Relaxed crystal structures

BHS (R-3), relaxed in r2SCAN:
{"group": "R-3", "cell": {"a": 8.823, "c": 8.849}, "sites": [["B", "18f", 0.2401, 0.9493, 0.1101], ["S", "18f", 0.2366, 0.9594, 0.6164], ["H", "18f", 0.1523, 0.0087, 0.1509]]}

BHS (I-4), relaxed in r2SCAN:
{"group": "I-4", "cell": {"a": 7.283, "c": 5.001}, "sites": [["B", "8g", 0.2053, 0.1215, 0.2984], ["S", "8g", 0.1111, 0.2934, 0.5538], ["H", "8g", 0.078, 0.1017, 0.1545]]}

BHS (Cc), relaxed in r2SCAN:
{"group": "Cc", "cell": {"a": 6.268, "b": 8.848, "c": 5.388, "beta": 115.23}, "sites": [["B", "4a", 0, 0.0906, 0], ["B", "4a", 0.0424, 0.7451, 0.0028], ["S", "4a", 0.882, 0.2697, 0.1051], ["S", "4a", 0.8912, 0.9081, 0.1041], ["H", "4a", 0.208, 0.0983, 0.115], ["H", "4a", 0.0081, 0.6307, 0.0945]]}

SiHS (Fdd2), relaxed in r2SCAN:
{"group": "Fdd2", "cell": {"a": 14.547, "b": 10.327, "c": 6.164}, "sites": [["Si", "16b", 0.0736, 0.0481, 0], ["S", "16b", 0.0687, 0.1578, 0.2946], ["H", "16b", 0.0952, 0.1309, 0.8104]]}

SiHS (R3), relaxed in r2SCAN:
{"group": "R3", "cell": {"a": 7.899, "c": 22.142}, "sites": [["Si", "9b", 0.2691, 0.0883, 0.054], ["Si", "9b", 0.2686, 0.0877, 0.9469], ["S", "9b", 0.1999, 0.2982, 0.0902], ["S", "9b", 0.2, 0.2974, 0.9102], ["H", "9b", 0.4711, 0.1548, 0.0749], ["H", "9b", 0.4705, 0.1537, 0.9259]]}

SiHS (P21/c), relaxed in r2SCAN:
{"group": "P2_1/c", "cell": {"a": 5.596, "b": 5.089, "c": 8.145, "beta": 100.88}, "sites": [["Si", "4e", 0.0757, 0.8989, 0.8902], ["S", "4e", 0.2262, 0.1744, 0.7366], ["H", "4e", 0.288, 0.7291, 0.9532]]}
